Relaxed structures: Pnma SrCaSn(100) on R-3c ScBO3(10-11)

2 cells of SrCaSn(100) on 4 of ScBO3(10-11), with [001] along [1-210]; the film is strained by +2.5% and −0.8% in the plane and −0.6% along its normal. The learned potential PET-MAD placed the film on the substrate, for up to three pairs of terminations. DFT then relaxed up to 6 Å on each side of the interface, with the rest of the substrate held and the rest of the film rigid, and the same atoms of each slab alone.

The interface (40 B, 24 Ca, 120 O, 40 Sc, 24 Sn and 24 Sr atoms), relaxed in r2SCAN+rVV10:
272
Lattice="9.5285 0 0 0 10.5346 0 0 0 60.48" pbc="T T F"
O 4.233 5.876 7.475
O 8.997 5.876 7.475
O 1.513 3.309 7.893
O 6.277 3.309 7.893
Sc 2.425 5.129 7.893
Sc 7.189 5.129 7.893
O 3.589 2.131 8.22
O 8.353 2.131 8.22
O 1.433 6.833 8.397
O 6.197 6.833 8.397
B 2.309 2.34 8.536
B 7.074 2.34 8.536
B 0.049 6.616 8.462
B 4.813 6.616 8.462
O 0.797 9.499 9.406
O 5.561 9.499 9.406
Sc 0.041 2.993 9.488
Sc 4.805 2.993 9.488
O 3.239 4.448 9.578
O 8.003 4.448 9.578
O 4.107 7.061 9.57
O 8.871 7.061 9.57
O 1.704 1.785 9.661
O 6.468 1.785 9.661
Sc 2.354 8.349 9.655
Sc 7.118 8.349 9.655
O 3.444 9.941 10.427
O 8.209 9.941 10.427
O 1.065 4.731 10.463
O 5.829 4.731 10.463
B 0.068 9.894 10.465
B 4.832 9.894 10.465
B 2.421 4.713 10.638
B 7.186 4.713 10.638
O 4.071 2.249 11.341
O 8.835 2.249 11.341
O 1.694 7.486 11.37
O 6.458 7.486 11.37
Sc 2.388 0.946 11.452
Sc 7.152 0.946 11.452
Sc 4.756 6.229 11.495
Sc 9.521 6.229 11.495
O 0.696 10.229 11.67
O 5.46 10.229 11.67
O 3.049 5.048 11.8
O 7.813 5.048 11.8
B 0 2.549 12.497
B 4.764 2.549 12.497
O 1.379 2.561 12.482
O 6.143 2.561 12.482
B 2.389 7.81 12.524
O 3.761 7.825 12.481
B 7.153 7.81 12.524
O 8.525 7.825 12.481
O 3.072 0.137 13.343
O 7.836 0.137 13.343
O 0.69 5.405 13.343
O 5.454 5.405 13.343
Sc 2.382 4.13 13.5
Sc 7.146 4.13 13.5
Sc 0 9.398 13.5
Sc 4.764 9.398 13.5
O 4.075 2.856 13.657
O 8.839 2.856 13.657
O 1.692 8.123 13.657
O 6.457 8.123 13.657
O 1.003 0.449 14.496
B 2.382 0.449 14.496
O 5.767 0.449 14.496
B 7.146 0.449 14.496
B 0 5.716 14.496
O 3.385 5.716 14.496
B 4.764 5.716 14.496
O 8.149 5.716 14.496
O 1.692 3.31 15.334
O 6.457 3.31 15.334
O 4.075 8.577 15.334
O 8.839 8.577 15.334
Sc 0 2.035 15.491
Sc 4.764 2.035 15.491
Sc 2.382 7.303 15.491
Sc 7.146 7.303 15.491
O 3.072 0.761 15.649
O 7.836 0.761 15.649
O 0.69 6.028 15.649
O 5.454 6.028 15.649
B 2.382 3.622 16.487
O 3.761 3.622 16.487
B 7.146 3.622 16.487
O 8.526 3.622 16.487
B 0 8.889 16.487
O 1.379 8.889 16.487
B 4.764 8.889 16.487
O 6.144 8.889 16.487
O 0.69 1.215 17.325
O 5.454 1.215 17.325
O 3.072 6.482 17.325
O 7.836 6.482 17.325
Sc 0 5.208 17.483
Sc 4.764 5.208 17.483
Sc 2.382 10.475 17.483
Sc 7.146 10.475 17.483
O 1.692 3.933 17.64
O 6.457 3.933 17.64
O 4.075 9.201 17.64
O 8.839 9.201 17.64
B 0 1.526 18.478
O 3.385 1.526 18.478
B 4.764 1.526 18.478
O 8.149 1.526 18.478
O 1.003 6.794 18.478
B 2.382 6.794 18.478
O 5.767 6.794 18.478
B 7.146 6.794 18.478
O 4.075 4.387 19.317
O 8.839 4.387 19.317
O 1.692 9.654 19.317
O 6.457 9.654 19.317
Sc 2.382 3.113 19.474
Sc 7.146 3.113 19.474
Sc 0 8.38 19.474
Sc 4.764 8.38 19.474
O 0.69 1.838 19.631
O 5.454 1.838 19.631
O 3.072 7.106 19.631
O 7.836 7.106 19.631
B 0 4.699 20.47
O 1.379 4.699 20.47
B 4.764 4.699 20.47
O 6.144 4.699 20.47
B 2.382 9.966 20.47
O 3.761 9.966 20.47
B 7.146 9.966 20.47
O 8.526 9.966 20.47
O 3.072 2.292 21.308
O 7.836 2.292 21.308
O 0.69 7.559 21.308
O 5.454 7.559 21.308
Sc 0 1.018 21.466
Sc 4.764 1.018 21.466
Sc 2.382 6.285 21.466
Sc 7.146 6.285 21.466
O 4.075 5.011 21.623
O 8.839 5.011 21.623
O 1.692 10.278 21.623
O 6.457 10.278 21.623
B 2.374 2.606 22.44
B 7.14 2.597 22.45
O 1 2.588 22.464
O 5.766 2.581 22.463
B 0 7.878 22.458
O 3.383 7.876 22.47
B 4.759 7.88 22.458
O 8.153 7.864 22.471
O 1.698 5.423 23.246
O 6.489 5.409 23.234
O 4.08 0.192 23.303
O 8.841 0.205 23.313
Sc 0.01 4.177 23.425
Sc 4.787 4.181 23.442
Sc 2.39 9.489 23.519
Sc 7.146 9.494 23.484
O 3.061 2.94 23.59
O 7.821 2.919 23.609
O 0.701 8.183 23.613
O 5.455 8.184 23.616
B 2.381 5.699 24.415
O 3.76 5.715 24.441
B 7.12 5.689 24.421
O 1.339 0.49 24.55
B 4.703 0.532 24.513
B 9.478 0.538 24.517
O 8.497 5.671 24.524
O 6.091 0.469 24.559
O 7.853 8.607 25.215
Sc 2.421 2.115 25.333
O 5.399 3.328 25.282
O 0.627 3.374 25.287
O 3.067 8.578 25.301
Sc 7.168 2.061 25.365
Sc 0.051 7.311 25.39
Sc 4.75 7.339 25.396
O 1.666 5.967 25.537
O 6.345 5.965 25.51
O 3.964 0.933 25.567
O 8.761 0.926 25.593
B 7.28 8.075 26.338
B 4.722 3.74 26.408
B 9.474 3.877 26.359
O 3.329 3.69 26.467
B 2.527 8.022 26.453
O 8.115 3.591 26.585
O 1.23 8.221 26.802
O 6.004 8.275 26.761
O 8.154 7.201 27.008
O 3.422 7.151 27.123
O 0.534 4.557 27.389
Sc 7.163 5.348 27.389
O 5.386 4.232 27.495
Sc 2.433 5.24 27.534
Sr 9.29 8.549 28.76
Ca 5.083 8.379 28.899
Sr 9.066 2.84 28.954
Ca 5.321 3.103 29.493
Sn 7.201 0.406 30.173
Sn 7.213 5.718 30.25
Sn 2.399 3.23 30.478
Sn 2.447 8.324 30.703
Ca 0.855 0.454 31.319
Ca 0.753 5.777 31.29
Sr 4.491 0.328 32.218
Sr 4.417 5.83 32.241
Sr 7.86 8.372 32.611
Sr 7.883 3.094 32.733
Ca 2.128 3.118 33.728
Ca 2.078 8.36 33.842
Sn 0.39 0.468 34.487
Sn 0.39 5.736 34.487
Sn 5.151 3.101 34.726
Sn 5.151 8.368 34.726
Ca 6.858 0.475 35.443
Ca 6.858 5.742 35.443
Sr 3.153 0.474 36.528
Sr 3.153 5.741 36.528
Sr 9.191 3.111 36.874
Sr 9.191 8.378 36.874
Ca 5.485 3.107 37.954
Ca 5.485 8.375 37.954
Sn 7.188 0.48 38.667
Sn 7.188 5.747 38.667
Sn 2.425 3.117 38.918
Sn 2.425 8.384 38.918
Ca 0.72 0.476 39.628
Ca 0.72 5.744 39.628
Sr 4.427 0.478 40.709
Sr 4.427 5.745 40.709
Sr 7.917 3.106 41.056
Sr 7.917 8.373 41.056
Ca 2.092 3.11 42.141
Ca 2.092 8.378 42.141
Sn 0.39 0.468 42.857
Sn 0.39 5.736 42.857
Sn 5.151 3.101 43.096
Sn 5.151 8.368 43.096
Ca 6.858 0.475 43.813
Ca 6.858 5.742 43.813
Sr 3.153 0.474 44.898
Sr 3.153 5.741 44.898
Sr 9.191 3.111 45.244
Sr 9.191 8.378 45.244
Ca 5.485 3.107 46.324
Ca 5.485 8.375 46.324
Sn 7.188 0.48 47.038
Sn 7.188 5.747 47.038
Sn 2.425 3.117 47.288
Sn 2.425 8.384 47.288
Ca 0.714 0.481 47.953
Ca 0.714 5.748 47.953
Sr 4.404 0.483 49.084
Sr 4.404 5.75 49.084
Sr 7.914 3.115 49.493
Sr 7.914 8.382 49.493
Ca 1.988 3.116 50.496
Ca 1.988 8.383 50.496
Sn 0.399 0.482 51.095
Sn 0.399 5.749 51.095
Sn 5.089 3.116 51.713
Sn 5.089 8.384 51.713
Ca 7.071 0.485 52.27
Ca 7.071 5.752 52.27
Sr 3.178 0.48 52.962
Sr 3.178 5.747 52.962

The strained slab of Pnma SrCaSn(100) alone (24 Ca, 24 Sn and 24 Sr atoms), relaxed in r2SCAN+rVV10:
72
Lattice="9.5285 0 0 0 10.5346 0 0 0 38.4" pbc="T T F"
Sr 9.111 3.089 7.124
Sr 9.111 8.356 7.125
Ca 5.261 3.09 7.808
Ca 5.261 8.359 7.81
Sn 7.227 0.457 8.391
Sn 7.227 5.723 8.39
Sn 2.38 3.089 8.966
Sn 2.38 8.356 8.966
Ca 0.805 0.456 9.576
Ca 0.805 5.723 9.576
Sr 4.417 0.456 10.587
Sr 4.417 5.722 10.585
Sr 7.929 3.091 11.008
Sr 7.93 8.358 11.01
Ca 2.09 3.088 12.117
Ca 2.09 8.355 12.117
Sn 0.38 0.453 12.804
Sn 0.38 5.721 12.804
Sn 5.141 3.086 13.043
Sn 5.141 8.353 13.043
Ca 6.848 0.46 13.761
Ca 6.848 5.728 13.761
Sr 3.143 0.459 14.845
Sr 3.143 5.726 14.845
Sr 9.181 3.096 15.192
Sr 9.181 8.363 15.192
Ca 5.475 3.092 16.271
Ca 5.475 8.36 16.271
Sn 7.178 0.465 16.985
Sn 7.178 5.732 16.985
Sn 2.415 3.102 17.235
Sn 2.415 8.369 17.235
Ca 0.71 0.461 17.946
Ca 0.71 5.729 17.946
Sr 4.417 0.463 19.027
Sr 4.417 5.731 19.027
Sr 7.907 3.091 19.373
Sr 7.907 8.358 19.373
Ca 2.083 3.095 20.459
Ca 2.083 8.363 20.459
Sn 0.38 0.453 21.174
Sn 0.38 5.721 21.174
Sn 5.141 3.086 21.413
Sn 5.141 8.353 21.413
Ca 6.848 0.46 22.131
Ca 6.848 5.728 22.131
Sr 3.143 0.459 23.216
Sr 3.143 5.726 23.216
Sr 9.181 3.096 23.562
Sr 9.181 8.363 23.562
Ca 5.475 3.092 24.642
Ca 5.475 8.36 24.642
Sn 7.178 0.465 25.355
Sn 7.178 5.732 25.355
Sn 2.415 3.102 25.606
Sn 2.415 8.369 25.606
Ca 0.704 0.466 26.27
Ca 0.704 5.733 26.27
Sr 4.394 0.468 27.402
Sr 4.394 5.736 27.402
Sr 7.904 3.099 27.811
Sr 7.904 8.367 27.811
Ca 1.978 3.101 28.813
Ca 1.978 8.368 28.813
Sn 0.389 0.467 29.413
Sn 0.389 5.734 29.413
Sn 5.079 3.102 30.03
Sn 5.079 8.369 30.03
Ca 7.061 0.47 30.587
Ca 7.061 5.737 30.587
Sr 3.168 0.465 31.28
Sr 3.168 5.732 31.28
